Relaxed surfaces of TiSnTe4 (Cmc21)

Miller indices refer to the conventional cell with roughly a = 3.9 Å, b = 15.4 Å, c = 10.9 Å. A slab's termination, or an adsorbate's site, needn't be the most stable one. Unless it was free, the lattice is the bulk crystal's, which may come from another functional.

A (010) slab (4 Sn, 16 Te and 4 Ti atoms), relaxed in r2SCAN+rVV10:
24
Lattice="3.9735 0 0 0 11.2643 0 0 0 30.1782" pbc="T T F"
Te 0 0.36 7.393
Te 0 9.207 8.603
Te 1.987 2.987 8.702
Ti 1.987 11.242 9.417
Sn 0 3.568 10.617
Te 1.987 6.403 10.697
Te 0 0.78 11.356
Sn 1.987 9.196 11.406
Ti 0 5.614 12.632
Te 0 8.583 13.306
Te 1.987 3.573 13.398
Te 1.987 5.945 14.696
Te 1.987 0.313 15.482
Te 1.987 9.205 16.78
Te 0 2.951 16.872
Ti 0 11.246 17.546
Sn 1.987 3.564 18.772
Te 0 6.412 18.822
Te 1.987 0.771 19.481
Sn 0 9.2 19.562
Ti 1.987 5.61 20.761
Te 1.987 8.619 21.476
Te 0 3.575 21.575
Te 0 5.992 22.785

A (041) slab (6 Sn, 24 Te and 6 Ti atoms), relaxed in r2SCAN+rVV10 with the first 20 atoms held:
36
Lattice="3.9735 0 0 1.9868 23.9488 0 0 0 31.171" pbc="T T F"
Sn 3.974 15.689 11.984
Te 3.974 12.809 12.254
Te 1.987 4.154 13.196
Ti 3.974 6.332 13.227
Sn 1.987 10.125 13.157
Te 1.987 15.736 13.981
Ti 1.987 12.724 14.351
Te 1.987 7.735 14.787
Te 3.974 19.301 14.993
Te 1.987 22.238 15.411
Sn 3.974 5.092 15.805
Te 3.974 11.068 15.765
Te 3.974 2.213 16.075
Te 3.974 13.741 16.178
Te 3.974 17.507 17.017
Ti 1.987 19.685 17.049
Sn 3.974 23.477 16.979
Te 1.987 5.139 17.803
Ti 1.987 2.128 18.172
Te 3.974 21.088 18.609
Te 1.987 17.283 7.572
Te 3.974 20.113 8.374
Te 1.987 15.146 9.249
Ti 3.974 17.322 9.62
Sn 1.987 21.126 10.177
Te 1.987 5.988 11.202
Te 1.987 18.472 11.351
Te 3.974 8.902 11.557
Te 3.974 0.488 19.624
Sn 1.987 18.412 19.623
Te 1.987 15.498 19.728
Te 3.974 3.171 19.952
Te 3.974 18.425 21.651
Ti 3.974 15.511 21.758
Te 1.987 13.607 22.802
Te 1.987 16.127 23.729

A (021) slab (4 Sn, 16 Te and 4 Ti atoms), relaxed in r2SCAN+rVV10 with the first 9 atoms held:
24
Lattice="3.9735 0 0 1.9868 13.8885 0 0 0 26.1956" pbc="T T F"
Ti 3.974 12.631 10.441
Ti 1.987 6.176 11.12
Te 3.974 4.073 11.689
Te 3.974 0.223 11.918
Te 3.974 7.954 12.233
Te 1.987 11.427 12.256
Sn 1.987 5.693 13.939
Te 1.987 2.999 14.991
Te 3.974 12.933 15.432
Sn 3.974 0.906 7.253
Te 1.987 12.132 8.427
Te 1.987 8.167 8.798
Te 1.987 1.509 9.219
Te 3.974 5.268 9.266
Sn 3.974 9.787 9.99
Te 3.974 6.292 15.849
Te 1.987 9.878 15.79
Sn 3.974 0.64 16.665
Ti 3.974 3.492 17.035
Ti 3.974 11.008 17.546
Te 1.987 9.025 18.356
Te 1.987 4.996 18.477
Te 1.987 12.593 18.838
Te 1.987 2.319 18.882

A (011) slab (6 Sn, 24 Te and 6 Ti atoms), relaxed in r2SCAN+rVV10 with the first 19 atoms held:
36
Lattice="3.9735 0 0 0 19.7713 0 0 0 30.7226" pbc="T T F"
Te 1.987 3.397 11.979
Ti 0 8.125 12.002
Sn 0 5.315 12.538
Te 1.987 10.013 12.902
Sn 0 15.845 12.984
Te 0 0.761 13.341
Te 1.987 7.595 14.115
Te 1.987 17.041 14.584
Ti 1.987 2.266 14.794
Te 0 13.655 14.874
Te 0 4.313 15.251
Te 0 0.473 16.031
Te 0 10.074 16.607
Ti 1.987 14.802 16.631
Sn 1.987 11.992 17.166
Te 0 16.69 17.53
Sn 1.987 2.75 17.613
Te 1.987 7.438 17.969
Te 0 14.272 18.744
Te 0 16.661 7.358
Sn 1.987 18.621 8.008
Sn 1.987 9.116 8.284
Te 1.987 14.025 8.685
Te 0 10.345 9.931
Ti 0 15.463 10.155
Te 1.987 6.986 10.271
Te 1.987 17.485 10.681
Te 1.987 13.61 11.363
Te 0 4.069 19.142
Ti 0 9.032 19.271
Te 1.987 0.627 19.6
Te 1.987 10.96 19.918
Te 1.987 7.405 20.682
Ti 0 1.982 21.135
Te 1.987 3.769 22.214
Te 1.987 1.234 23.145
